Relaxed surfaces of Ga3AlO6 (R-3)

Miller indices refer to the conventional cell with roughly a = 8.2 Å, c = 9.8 Å. A slab's termination, or an adsorbate's site, needn't be the most stable one. Unless it was free, the lattice is the bulk crystal's, which may come from another functional.

A (12-32) slab (10 Al, 30 Ga and 60 O atoms), relaxed in r2SCAN+rVV10:
100
Lattice="8.0705 0 0 -0.1709 10.0557 0 0 0 25.4859" pbc="T T F"
O 0.449 3.57 6.957
O 5.003 6.302 7.301
O 7.384 8.721 7.438
O 4.896 1.183 7.519
Ga 0.893 5.197 7.478
Ga 6.42 0.184 7.732
O 2.115 0.761 7.675
O 2.433 5.929 7.843
Ga 1.397 2.398 8.008
Al 4.081 5.054 8.102
Ga 6.162 7.356 8.09
Al 3.499 9.979 8.14
O 5.423 3.842 8.25
O 2.467 8.531 8.315
O 2.981 3.399 8.497
O 7.623 5.89 8.526
O 5.053 8.946 8.453
Ga 0.801 9.42 8.5
O 7.813 1.013 8.582
Ga 4.59 2.381 9.186
Ga 6.956 4.066 9.201
Ga 2.493 7.097 9.537
O 0.627 3.178 9.694
O 3.992 0.544 9.833
O 3.828 5.462 9.88
O 0.619 8.147 9.977
O 6.13 7.375 10.088
O 6.223 2.543 10.268
Ga 2.306 4.106 10.35
Al 7.798 1.539 10.393
Al 7.785 6.584 10.382
Ga 5.085 9.111 10.407
O 1.276 0.576 10.626
O 1.394 5.798 10.557
O 6.762 5.061 10.811
O 3.527 2.751 10.934
O 3.658 7.843 10.879
O 6.679 10.026 10.921
Ga 5.021 6.189 11.143
Ga 2.956 0.829 11.412
Ga 0.357 9.09 11.667
Ga 6.462 3.619 12.088
O 7.751 2.074 12.182
O 7.948 7.121 12.183
O 4.435 9.862 12.225
O 2.038 4.121 12.423
O 4.772 4.725 12.398
Ga 6.218 0.662 12.742
Al 3.693 3.233 12.743
Ga 1.169 5.804 12.744
Al 3.608 8.261 12.743
O 2.001 9.262 12.653
O 5.215 7.259 12.833
O 2.615 1.741 13.088
O 5.349 2.345 13.062
O 7.707 4.392 13.304
O 2.781 6.659 13.261
O 7.339 9.401 13.303
Ga 0.925 2.846 13.398
Ga 6.859 7.431 13.819
Ga 4.431 5.637 14.074
Ga 2.366 0.277 14.343
O 3.859 3.715 14.552
O 0.537 6.495 14.565
O 3.558 8.679 14.607
O 0.625 1.405 14.675
O 5.993 0.667 14.928
O 6.111 5.889 14.859
Ga 5.081 2.36 15.136
Al 7.66 4.927 15.093
Ga 2.131 7.41 15.079
Al 7.501 9.937 15.104
O 1.164 3.922 15.218
O 1.086 9.146 15.397
O 6.597 8.375 15.509
O 3.559 1.003 15.605
O 3.395 5.921 15.653
O 6.759 3.287 15.792
Ga 4.723 9.424 15.949
Ga 0.431 2.4 16.285
Ga 2.796 4.085 16.3
O 7.645 5.453 16.904
O 7.834 0.576 16.96
O 4.406 3.067 16.989
Ga 6.415 7.102 16.986
O 2.163 7.575 17.033
O 1.963 2.624 17.236
O 4.749 7.99 17.171
Al 3.717 6.542 17.346
Al 3.306 1.411 17.384
Ga 1.054 9.165 17.396
Ga 5.99 4.068 17.477
O 4.954 0.537 17.643
O 5.272 5.704 17.811
Ga 0.967 6.281 17.754
Ga 6.494 1.269 18.007
O 2.491 5.282 17.967
O 7.903 7.801 18.048
O 2.384 0.164 18.185
O 6.938 2.895 18.529

A (21-34) slab (12 Al, 36 Ga and 72 O atoms), relaxed in r2SCAN+rVV10:
120
Lattice="5.7668 0 0 0.2392 18.3478 0 0 0 23.9168" pbc="T T F"
O 0.703 13.139 7.01
O 3.992 14.421 6.967
O 1.22 4.92 7.116
O 5.347 16.518 7.132
O 5.74 9.444 7.196
O 2.526 7.51 7.345
Ga 4.302 8.098 7.302
Ga 0.598 11.259 7.291
O 5.649 1.803 7.445
O 2.46 11.391 7.413
O 4.6 6.253 7.543
Al 5.746 14.784 7.451
Ga 3.47 16.267 7.521
O 3.442 18.152 7.492
O 3.269 3.71 7.616
Al 2.879 5.52 7.571
Ga 2.58 13.399 7.619
Ga 5.45 18.332 7.812
Ga 1.372 3.065 7.854
O 1.786 15.24 7.903
Ga 0.259 5.659 8.599
Ga 4.288 2.62 8.706
O 3.907 9.078 8.892
O 5.225 11.307 8.857
O 1.123 17.798 9.028
O 0.097 3.789 9.142
Ga 3.175 10.876 9.104
Al 2.646 0.119 9.245
O 2.214 1.922 9.155
Al 5.673 9.435 9.187
O 2.272 5.822 9.282
Ga 2.32 7.863 9.291
O 5.524 14.658 9.292
O 0.385 7.61 9.358
O 3.232 12.902 9.357
O 4.435 0.742 9.549
O 3.359 16.565 9.488
O 1.632 9.836 9.609
Ga 1.42 15.927 9.729
Ga 5.244 12.908 9.865
O 3.801 3.402 10.557
O 4.99 5.641 10.616
Ga 0.073 0.238 10.761
Ga 4.272 15.547 10.76
Ga 3.11 5.254 10.865
O 0.98 12.363 10.858
Al 5.552 3.865 10.972
O 3.205 7.542 10.956
O 5.415 9.417 11.042
O 2.114 0.26 11.088
Ga 2.261 2.342 11.127
O 2.287 14.826 11.065
O 5.924 16.583 11.056
Ga 5.216 7.448 11.154
O 3.248 11.171 11.152
Al 2.707 13.013 11.182
O 0.309 2.092 11.377
O 1.546 4.277 11.437
Ga 1.259 10.487 11.49
O 4.517 13.624 11.506
O 0.891 6.957 12.411
Ga 4.149 10.095 12.427
O 4.86 0.142 12.54
O 3.862 16.304 12.48
Al 2.701 7.568 12.734
O 3.055 1.974 12.829
O 2.16 9.41 12.765
Ga 0.192 13.134 12.763
Ga 3.147 18.24 12.79
O 5.251 3.999 12.861
O 3.121 5.756 12.852
O 5.76 11.165 12.875
Al 5.623 16.717 12.945
O 2.203 13.04 12.96
O 4.429 8.219 13.059
Ga 2.298 15.328 13.052
Ga 5.096 1.996 13.156
Ga 1.136 5.035 13.157
O 0.418 14.94 13.301
O 1.607 17.18 13.36
Ga 0.164 7.674 14.052
Ga 3.988 4.654 14.188
O 3.776 10.745 14.308
O 0.734 1.491 14.368
O 2.049 4.017 14.429
O 5.651 5.923 14.624
O 2.176 7.68 14.56
Ga 3.088 12.718 14.625
O 5.023 12.971 14.559
O 3.136 14.759 14.634
Al 2.523 2.115 14.672
Al 5.502 11.147 14.729
O 2.955 0.312 14.762
Ga 2.233 9.706 14.813
O 5.311 16.793 14.775
O 4.285 2.783 14.889
O 1.501 11.504 15.025
O 0.183 9.274 15.06
Ga 1.12 17.962 15.211
Ga 5.149 14.923 15.318
O 3.622 5.342 16.014
Ga 5.725 2.249 16.105
Ga 4.036 17.517 16.062
Ga 2.828 7.182 16.298
Al 2.529 15.062 16.345
O 2.139 16.872 16.301
O 1.966 2.43 16.424
Ga 1.938 4.315 16.396
O 0.808 14.328 16.374
O 5.287 0.431 16.472
Al 5.429 5.798 16.466
O 2.948 9.19 16.503
Ga 4.81 9.323 16.626
Ga 1.106 12.484 16.615
O 2.882 13.071 16.572
O 5.434 11.137 16.721
O 0.061 4.063 16.785
O 4.188 15.662 16.801
O 4.705 7.442 16.907
O 1.416 6.161 16.95

A (10-11) slab (8 Al, 24 Ga and 48 O atoms), relaxed in r2SCAN+rVV10 with the first 26 atoms held:
80
Lattice="8.0705 0 0 0 8.2396 0 0 0 25.4685" pbc="T T F"
O 7.73 0.594 10.962
O 3.695 4.714 10.962
Ga 6.434 2.022 11.289
Ga 2.398 6.142 11.289
O 7.929 3.447 11.618
O 3.894 7.567 11.618
O 2.82 2.669 12.161
O 6.856 6.789 12.161
Ga 2.595 0.748 12.397
Ga 6.631 4.868 12.397
O 5.515 3.263 12.477
O 1.479 7.383 12.477
Al 7.9 0 12.734
Al 3.864 4.12 12.734
O 6.249 0.857 12.991
O 2.214 4.977 12.991
Ga 1.098 3.372 13.071
Ga 5.133 7.491 13.071
O 0.873 1.451 13.308
O 4.908 5.57 13.308
O 3.835 0.672 13.851
O 7.87 4.792 13.851
Ga 5.33 2.098 14.179
Ga 1.295 6.218 14.179
O 4.033 3.526 14.507
O 8.069 7.646 14.507
O 0.7 2.606 6.428
O 2.103 5.722 6.711
Ga 1.104 4.256 6.858
O 6.249 0.94 6.956
Al 7.852 1.493 7.353
O 5.19 5.904 7.403
Ga 5.32 7.655 7.521
O 4.017 0.629 8.145
O 0.069 5.09 8.136
O 0.657 0.139 8.233
Ga 1.491 6.538 8.259
Ga 5.273 2.047 8.378
O 4.181 3.521 8.63
O 7.178 2.456 8.89
Ga 4.708 5.281 9.077
O 3.077 6.624 9.361
O 1.458 3.103 9.521
O 5.704 7.524 9.465
Ga 0.867 1.31 9.717
Al 8.011 4.171 9.697
Al 4.003 8.221 9.879
Ga 3.211 2.957 10.239
O 6.365 4.981 10.235
O 4.894 1.697 10.328
O 0.74 5.945 10.297
Ga 7.126 6.825 10.316
O 2.484 0.894 10.424
O 1.209 3.225 15.044
O 6.87 2.422 15.141
Ga 0.482 1.163 15.229
Ga 4.638 5.535 15.153
O 2.953 6.414 15.171
O 5.399 7.378 15.234
Al 7.761 4.138 15.59
Ga 2.827 2.81 15.751
Al 3.753 8.189 15.771
O 2.236 1.016 15.948
O 6.06 4.836 16.004
O 0.616 5.735 16.107
Ga 7.056 7.078 16.392
O 4.586 1.664 16.578
O 7.583 0.599 16.838
Ga 6.491 2.073 17.09
O 3.037 3.981 17.235
Ga 2.203 5.821 17.209
O 7.747 3.491 17.324
O 3.625 7.269 17.332
Ga 6.444 4.705 17.947
Al 3.912 2.627 18.115
O 6.574 6.456 18.066
O 5.515 3.18 18.512
Ga 2.589 8.103 18.611
O 1.59 6.637 18.757
O 2.993 1.514 19.04

A (12-32) slab (16 Al, 48 Ga and 96 O atoms), relaxed in r2SCAN+rVV10 with the first 56 atoms held:
160
Lattice="8.0705 0 0 -0.1709 10.0557 0 0 0 32.5707" pbc="T T F"
O 5.185 7.23 12.887
O 5.344 2.383 13.024
O 2.649 1.715 13.104
O 7.699 4.424 13.273
O 2.717 6.682 13.277
O 7.389 9.383 13.312
Ga 0.927 2.813 13.448
Ga 6.856 7.441 13.793
Ga 4.395 5.705 14.055
Ga 2.424 0.277 14.4
O 3.863 3.762 14.536
O 0.464 6.464 14.571
O 3.552 8.722 14.575
O 0.702 1.375 14.743
O 6.079 0.707 14.824
O 6.066 5.916 14.961
Ga 5.159 2.405 15.086
Al 7.643 4.885 15.105
Ga 2.057 7.365 15.123
Al 7.558 9.913 15.105
O 1.15 3.854 15.248
O 1.137 9.063 15.385
O 6.514 8.395 15.466
O 3.664 1.048 15.634
O 6.752 3.306 15.638
O 3.353 6.007 15.673
Ga 4.792 9.493 15.809
Ga 2.821 4.065 16.154
Ga 0.36 2.329 16.416
Ga 6.289 6.957 16.761
O 7.898 0.387 16.897
O 4.499 3.088 16.932
O 7.587 5.346 16.937
O 4.567 8.055 17.105
O 1.872 7.387 17.186
O 2.031 2.54 17.322
Ga 0.953 9.085 17.448
Al 3.608 1.509 17.466
Ga 6.092 3.99 17.485
Al 3.523 6.537 17.466
O 5.185 0.478 17.61
O 5.173 5.688 17.747
O 2.479 5.02 17.828
O 7.389 2.632 18.035
O 7.528 7.728 17.996
O 2.546 9.986 18
Ga 0.756 6.117 18.171
Ga 6.856 0.689 18.516
Ga 4.225 9.009 18.778
Ga 2.253 3.581 19.123
O 3.552 1.97 19.298
O 3.692 7.067 19.259
O 0.293 9.768 19.294
O 5.908 4.011 19.547
O 0.531 4.679 19.466
O 5.895 9.22 19.684
O 0.195 3.601 7.296
O 5.005 6.31 7.293
O 7.376 8.745 7.45
O 4.884 1.188 7.541
Ga 0.868 5.24 7.523
O 2.103 0.759 7.695
O 2.434 5.939 7.744
Ga 6.412 0.199 7.759
Ga 1.345 2.363 8.125
Al 4.059 5.068 8.077
Ga 6.153 7.368 8.098
Al 3.493 9.982 8.167
O 5.368 3.845 8.265
O 2.471 8.523 8.333
O 2.918 3.41 8.492
O 7.6 5.971 8.522
O 5.052 8.954 8.479
Ga 0.799 9.411 8.517
O 7.811 1.025 8.606
Ga 6.982 4.014 9.105
Ga 4.567 2.393 9.215
Ga 2.493 7.1 9.561
O 0.647 3.128 9.825
O 3.79 5.497 9.844
O 3.984 0.544 9.86
O 0.618 8.137 9.985
O 6.114 7.386 10.118
O 6.238 2.534 10.254
Al 7.801 1.53 10.437
Ga 2.279 4.091 10.365
Al 7.765 6.573 10.371
Ga 5.092 9.118 10.436
O 1.377 5.783 10.535
O 1.278 0.567 10.622
O 6.745 5.035 10.745
O 3.529 2.769 10.927
O 3.659 7.833 10.905
O 6.696 10.02 10.937
Ga 5.002 6.179 11.117
Ga 2.947 0.795 11.441
Ga 0.365 9.082 11.668
Ga 6.471 3.629 12.049
O 7.743 2.043 12.241
O 7.928 7.101 12.17
O 4.473 9.844 12.237
O 4.756 4.757 12.39
O 2.028 4.101 12.45
O 2.016 9.28 12.622
Al 3.694 3.242 12.728
Ga 1.126 5.776 12.749
Ga 6.243 0.671 12.773
Al 3.585 8.266 12.751
Ga 2.054 0.618 19.821
Al 7.557 3.152 19.843
Ga 5.008 5.723 19.797
Al 7.495 8.184 19.82
O 0.994 7.17 19.949
O 1.153 2.293 20.12
O 6.495 1.638 20.181
O 3.509 4.351 20.329
O 6.607 6.606 20.334
O 3.152 9.349 20.4
Ga 4.781 2.765 20.522
Ga 2.644 7.368 20.902
Ga 0.234 5.599 21.13
Ga 6.249 0.215 21.454
O 7.722 3.625 21.644
O 4.385 6.43 21.634
O 7.421 8.617 21.666
O 4.506 1.359 21.826
O 1.903 5.827 21.949
O 1.804 0.611 22.035
Al 3.45 4.864 22.134
Ga 5.988 7.332 22.134
Ga 0.902 2.303 22.206
Al 3.316 9.877 22.199
O 5.014 3.86 22.316
O 4.966 9.063 22.453
O 2.391 8.313 22.586
O 7.461 0.897 22.726
O 2.534 3.266 22.745
O 7.267 5.85 22.71
Ga 0.517 9.35 23.009
Ga 6.684 4.001 23.356
Ga 4.269 2.38 23.466
O 3.651 0.423 24.049
O 3.44 5.369 23.965
O 0.263 2.984 24.079
Ga 2.211 7.039 24.054
O 6.029 7.496 24.092
O 0.539 7.927 24.238
O 5.884 2.549 24.306
Ga 1.836 4.031 24.445
Al 7.587 6.468 24.404
Al 7.193 1.326 24.493
Ga 4.927 9.082 24.473
O 0.746 0.455 24.827
Ga 4.839 6.195 24.812
O 1.078 5.635 24.876
Ga 2.312 1.155 25.048
O 6.367 5.206 25.03
O 3.705 7.705 25.121
O 6.246 0.084 25.278
O 2.985 2.793 25.274

A (21-34) slab (18 Al, 54 Ga and 108 O atoms), relaxed in r2SCAN+rVV10 with the first 60 atoms held:
180
Lattice="5.7668 0 0 0.2392 18.3478 0 0 0 29.3509" pbc="T T F"
Ga 4.127 10.101 12.432
O 3.88 16.292 12.404
O 4.866 0.149 12.549
Ga 0.179 13.137 12.53
O 0.878 6.948 12.572
Ga 3.177 18.213 12.727
O 2.203 9.388 12.755
O 5.833 11.206 12.824
O 3.044 1.934 12.864
O 5.222 3.902 12.904
Al 2.644 7.554 12.864
O 2.244 13.174 12.864
Al 5.647 16.728 12.864
O 3.085 5.719 12.973
Ga 2.351 15.243 13.001
Ga 5.109 1.97 13.198
O 4.411 8.16 13.156
O 0.423 14.959 13.179
Ga 1.162 5.007 13.296
O 1.647 17.164 13.324
Ga 4.007 4.628 14.243
O 3.761 10.818 14.215
Ga 5.827 7.664 14.341
O 0.758 1.475 14.383
O 4.985 13.023 14.361
Ga 3.058 12.739 14.539
O 2.083 3.915 14.567
O 5.714 5.733 14.635
Al 2.525 2.08 14.675
O 2.125 7.7 14.675
Al 5.528 11.254 14.675
O 3.164 14.809 14.676
O 5.341 16.776 14.715
O 2.966 0.246 14.784
Ga 2.231 9.769 14.812
O 4.291 2.686 14.968
O 0.303 9.485 14.99
Ga 5.229 14.845 15.01
O 1.528 11.69 15.135
Ga 1.282 17.881 15.108
O 3.641 5.345 16.027
Ga 4.127 17.502 16.055
Ga 5.707 2.19 16.153
O 4.866 7.55 16.172
O 0.878 14.349 16.194
O 5.594 0.259 16.447
Ga 2.938 7.265 16.35
O 2.203 16.789 16.378
O 2.005 2.226 16.487
Al 5.408 5.781 16.487
O 3.044 9.335 16.487
O 5.222 11.302 16.527
Al 2.644 14.954 16.487
Ga 2.111 4.296 16.623
O 3.085 13.12 16.596
O 0.184 4.011 16.802
Ga 5.109 9.371 16.821
O 4.411 15.56 16.779
O 1.408 6.216 16.947
Ga 1.162 12.407 16.919
O 3.984 14.421 6.904
O 0.681 13.11 7.041
O 5.333 16.539 7.067
O 1.206 4.933 7.158
O 5.708 9.392 7.239
Ga 4.265 8.081 7.339
Ga 0.585 11.199 7.315
O 5.644 1.848 7.446
O 2.499 7.491 7.394
O 2.44 11.342 7.395
Al 5.736 14.803 7.385
Ga 3.463 16.298 7.447
O 3.449 18.193 7.441
O 3.268 3.72 7.621
Al 2.871 5.518 7.612
O 4.59 6.254 7.599
Ga 2.565 13.397 7.559
Ga 5.199 0.025 7.766
O 1.78 15.26 7.816
Ga 1.36 3.091 7.875
Ga 4.284 2.659 8.734
Ga 0.259 5.677 8.653
O 5.196 11.269 8.862
O 3.877 9.042 8.956
O 1.125 17.825 8.963
Ga 3.157 10.846 9.092
Al 2.649 0.151 9.2
O 2.205 1.941 9.158
O 0.092 3.816 9.196
Al 5.647 9.367 9.249
O 5.512 14.701 9.222
O 2.279 5.793 9.33
O 3.228 12.899 9.275
O 0.39 7.575 9.447
Ga 2.318 7.808 9.376
O 3.359 16.597 9.405
O 4.435 0.758 9.524
O 1.597 9.84 9.641
Ga 1.419 15.967 9.648
Ga 5.236 12.931 9.74
O 3.791 3.396 10.586
Ga 0.088 0.272 10.712
O 4.974 5.633 10.742
Ga 4.271 15.579 10.663
O 0.965 12.422 10.789
O 2.129 0.246 11.05
Al 5.544 3.868 11.037
Ga 3.091 5.282 10.954
O 2.287 14.857 10.955
O 5.926 16.628 10.991
O 3.163 7.474 11.056
O 5.385 9.384 11.106
O 3.221 11.199 11.137
Al 2.707 13.042 11.075
Ga 2.264 2.356 11.152
O 0.329 2.077 11.371
Ga 5.218 7.411 11.357
O 4.498 13.658 11.379
O 1.541 4.277 11.532
Ga 1.273 10.45 11.494
O 3.747 18.231 17.819
Ga 4.015 12.059 17.857
O 4.72 2.083 17.98
O 0.79 8.851 17.971
Ga 5.837 15.097 17.994
Ga 2.786 1.805 18.199
O 2.068 11.31 18.214
O 5.671 13.124 18.245
Al 5.272 0.293 18.314
O 2.92 3.914 18.301
Al 2.581 9.466 18.276
O 2.125 15.035 18.295
O 5.129 5.88 18.36
O 3.002 7.651 18.396
Ga 2.198 17.226 18.396
Ga 4.961 3.889 18.639
O 4.323 10.087 18.562
O 0.315 16.875 18.609
Ga 1.017 6.929 18.688
O 1.259 0.764 18.765
Ga 5.819 9.577 19.611
Ga 3.869 6.542 19.703
O 3.692 12.669 19.71
O 0.614 3.403 19.827
O 1.929 5.911 19.946
O 4.898 14.933 19.904
Ga 2.97 14.7 19.975
O 3.009 16.716 20.021
O 5.543 7.808 20.129
O 2.06 9.609 20.075
Al 5.408 13.141 20.102
O 4.958 0.344 20.155
O 2.845 2.219 20.193
Al 2.4 4.01 20.151
Ga 2.131 11.662 20.259
O 4.163 4.683 20.388
O 1.411 13.467 20.395
O 5.86 11.239 20.489
Ga 0.765 1.502 20.617
Ga 5.029 16.832 20.698
Ga 3.689 1.07 21.475
O 3.509 7.248 21.535
Ga 5.617 4.136 21.585
O 1.781 0.44 21.73
Al 2.417 16.991 21.739
Ga 2.724 9.112 21.792
O 0.698 16.255 21.752
O 5.172 2.313 21.905
O 1.839 4.316 21.91
Ga 1.826 6.211 21.904
Al 5.32 7.706 21.966
O 2.848 11.166 21.956
Ga 4.704 11.31 22.035
Ga 1.024 14.428 22.012
O 2.789 15.017 21.957
O 5.347 13.117 22.111
O 4.083 17.576 22.193
O 5.722 5.97 22.284
O 4.607 9.399 22.31
O 1.304 8.087 22.447
